Relaxed surfaces of TiN24Ta5Re10 (C2/m)

Miller indices refer to the conventional cell with roughly a = 5.0 Å, b = 8.5 Å, c = 20.6 Å, beta = 90.0°. A slab's termination, or an adsorbate's site, needn't be the most stable one. Unless it was free, the lattice is the bulk crystal's, which may come from another functional.

A (001) slab with N12Re6Ta beyond the crystal's formula (N36Re16Ta6Ti), relaxed in PBEsol:
59
Lattice="4.921 0 0 -2.4281 4.2803 0 0 0 43.1657" pbc="T T F"
N 3.29 0.004 7.519
N 0.832 1.428 7.52
N -1.619 2.863 7.519
Re 1.662 0.002 8.709
Re -0.818 1.447 8.709
Re 1.653 2.838 8.713
N 3.285 0.003 9.99
N 0.828 1.421 9.992
N -1.618 2.859 9.99
Ta 0.001 0.002 11.186
N 1.59 0 12.634
N -0.785 1.383 12.634
N 1.691 2.904 12.634
Re 3.242 0.003 13.872
Re 0.853 1.465 13.866
Re -1.596 2.821 13.872
N 1.587 0.004 15.103
N -0.779 1.383 15.103
N 1.687 2.897 15.104
Ta 2.486 4.269 16.58
N 3.292 0.044 17.758
N 0.817 1.402 17.761
N -1.586 2.885 17.758
Re 1.684 0.012 19.039
Re -0.82 1.471 19.039
Ta 1.653 2.838 19.06
N 3.315 0.054 20.294
N 0.8 1.374 20.295
N -1.589 2.91 20.294
Ti 0 0 21.583
N 4.082 1.37 22.871
N 1.693 2.907 22.871
N -0.822 4.226 22.871
Ta 0.84 1.442 24.106
Re 3.313 2.81 24.127
Re 0.809 4.268 24.127
N 4.079 1.396 25.408
N 1.676 2.878 25.405
N -0.799 4.236 25.408
Ta 0.007 0.011 26.586
N 0.806 1.383 28.061
N 3.272 2.897 28.063
N 0.906 4.276 28.063
Re 4.089 1.459 29.294
Re 1.64 2.816 29.3
Re -0.749 4.277 29.294
N 3.331 0 30.531
N 0.802 1.376 30.531
N -1.643 2.897 30.531
Ta 2.492 4.278 31.979
N 4.111 1.421 33.176
N 1.665 2.859 33.174
N -0.793 4.277 33.176
Re 0.84 1.442 34.453
Re 3.311 2.834 34.457
Re 0.831 4.278 34.457
N 4.112 1.417 35.647
N 1.661 2.852 35.646
N -0.797 4.276 35.647

A (001) slab with N22Re12Ta2 beyond the crystal's formula (N70Re32Ta12Ti2), relaxed in PBEsol:
116
Lattice="4.9533 0 0 0 8.5047 0 0 0 43.1657" pbc="T T F"
N 4.133 1.396 7.509
N 1.656 2.879 7.538
N 1.659 8.434 7.536
N 4.131 4.294 7.568
N 4.157 7.042 7.555
Re 0.846 1.412 8.689
Re 3.321 2.807 8.713
Re 0.789 4.216 8.704
Re 0.822 7.074 8.729
Re 3.298 8.486 8.712
Re 3.366 5.685 8.768
N 1.651 5.646 9.925
N 1.666 0.005 9.992
N 4.159 1.391 9.965
N 1.672 2.807 9.989
N 4.125 4.211 10.028
N 4.125 7.105 10.026
Ta 2.461 4.246 11.168
Ta 0.033 8.495 11.231
N 3.378 0.003 12.626
N 0.81 1.384 12.638
N 3.266 2.882 12.636
N 0.871 4.249 12.637
N 3.268 5.618 12.622
N 0.812 7.123 12.635
Re 1.721 0.003 13.864
Re 4.112 1.468 13.872
Re 1.634 2.81 13.879
Re 4.153 4.252 13.868
Re 1.635 5.694 13.872
Re 4.107 7.034 13.867
N 0.808 1.368 15.1
N 3.276 2.884 15.112
N 0.864 4.254 15.107
N 3.275 5.622 15.109
N 0.806 7.137 15.094
N 3.368 8.504 15.103
Ta 2.461 4.253 16.587
Ta 4.944 8.503 16.57
N 1.624 0 17.762
N 4.174 1.428 17.757
N 1.693 2.821 17.759
N 4.1 4.253 17.76
N 1.693 5.684 17.759
N 4.174 7.075 17.757
Re 0.858 1.448 19.039
Re 3.336 2.803 19.039
Re 3.336 5.702 19.039
Re 0.858 7.056 19.04
Ta 3.286 0 19.057
Ta 0.808 4.252 19.061
N 1.591 0 20.295
N 4.192 1.414 20.294
N 1.716 2.837 20.295
N 4.067 4.252 20.295
N 1.716 5.667 20.295
N 4.192 7.09 20.294
Ti 0 0 21.583
Ti 2.477 4.252 21.583
N 3.363 0 22.871
N 0.761 1.414 22.871
N 3.238 2.838 22.871
N 0.887 4.253 22.871
N 3.238 5.667 22.871
N 0.761 7.091 22.872
Ta 1.667 0 24.109
Re 4.095 1.448 24.126
Re 1.618 2.803 24.126
Ta 4.145 4.253 24.105
Re 1.618 5.702 24.127
Re 4.095 7.057 24.127
N 3.33 0 25.404
N 0.779 1.43 25.409
N 3.26 2.821 25.407
N 0.854 4.252 25.405
N 3.26 5.684 25.407
N 0.779 7.077 25.409
Ta 0.009 0.002 26.596
Ta 2.492 4.252 26.578
N 1.585 0.001 28.063
N 4.148 1.367 28.072
N 1.679 2.883 28.057
N 4.089 4.25 28.059
N 1.677 5.621 28.054
N 4.145 7.136 28.066
Re 0.847 1.471 29.299
Re 3.319 2.81 29.294
Re 0.8 4.253 29.298
Re 3.319 5.695 29.287
Re 0.841 7.037 29.294
Re 3.232 8.502 29.301
N 4.141 1.382 30.531
N 1.686 2.887 30.543
N 4.082 4.255 30.529
N 1.687 5.623 30.53
N 4.143 7.121 30.528
N 1.575 8.501 30.539
Ta 4.92 0.01 31.935
Ta 2.492 4.259 31.998
N 0.829 1.4 33.139
N 0.829 4.293 33.137
N 3.302 2.858 33.241
N 3.281 5.698 33.177
N 0.795 7.114 33.201
N 3.287 8.5 33.174
Re 4.131 1.431 34.436
Re 1.588 2.819 34.397
Re 1.656 0.019 34.453
Re 4.164 4.289 34.462
Re 1.633 5.697 34.453
Re 4.107 7.093 34.477
N 3.294 0.07 35.63
N 0.796 1.462 35.61
N 0.823 4.21 35.598
N 3.297 5.625 35.628
N 0.82 7.109 35.657

A (001) slab with N10Re6Ta beyond the crystal's formula (N34Re16Ta6Ti), relaxed in PBEsol:
57
Lattice="4.921 0 0 -2.4281 4.2803 0 0 0 43.1657" pbc="T T F"
N 0.852 1.414 7.554
N -1.602 2.864 7.554
Re -0.764 1.486 8.716
Re 1.703 2.788 8.713
Re -0.776 4.276 8.733
N 0.899 4.279 9.892
N 0.867 1.441 10.036
N -1.584 2.836 10.034
Ta 0.025 0.002 11.14
N 4.137 1.378 12.636
N 1.692 2.906 12.636
N -0.838 4.279 12.641
Re 3.249 0.002 13.872
Re 0.85 1.46 13.867
Re -1.6 2.824 13.873
N 1.589 0.004 15.102
N -0.781 1.384 15.103
N 1.685 2.894 15.105
Ta 2.487 4.268 16.582
N 3.292 0.043 17.758
N 0.817 1.402 17.761
N -1.586 2.884 17.758
Re 1.684 0.012 19.039
Re -0.82 1.47 19.039
Ta 1.653 2.838 19.059
N 3.315 0.054 20.294
N 0.8 1.373 20.295
N -1.589 2.91 20.294
Ti 0 0 21.583
N 4.082 1.37 22.871
N 1.693 2.907 22.871
N -0.822 4.227 22.871
Ta 0.84 1.442 24.106
Re 3.313 2.81 24.127
Re 0.809 4.268 24.127
N 4.079 1.396 25.408
N 1.676 2.878 25.405
N -0.799 4.237 25.408
Ta 0.006 0.012 26.584
N 0.808 1.386 28.061
N 3.274 2.896 28.063
N 0.904 4.276 28.063
Re 4.093 1.456 29.293
Re 1.643 2.82 29.299
Re -0.756 4.278 29.294
N 3.331 0.001 30.524
N 0.801 1.374 30.53
N -1.644 2.902 30.53
Ta 2.468 4.279 32.025
N 4.077 1.445 33.131
N 1.626 2.839 33.13
N 1.594 0.001 33.274
Re 3.269 0.004 34.433
Re 3.257 2.795 34.449
Re 0.79 1.492 34.453
N 4.095 1.416 35.612
N 1.641 2.866 35.612
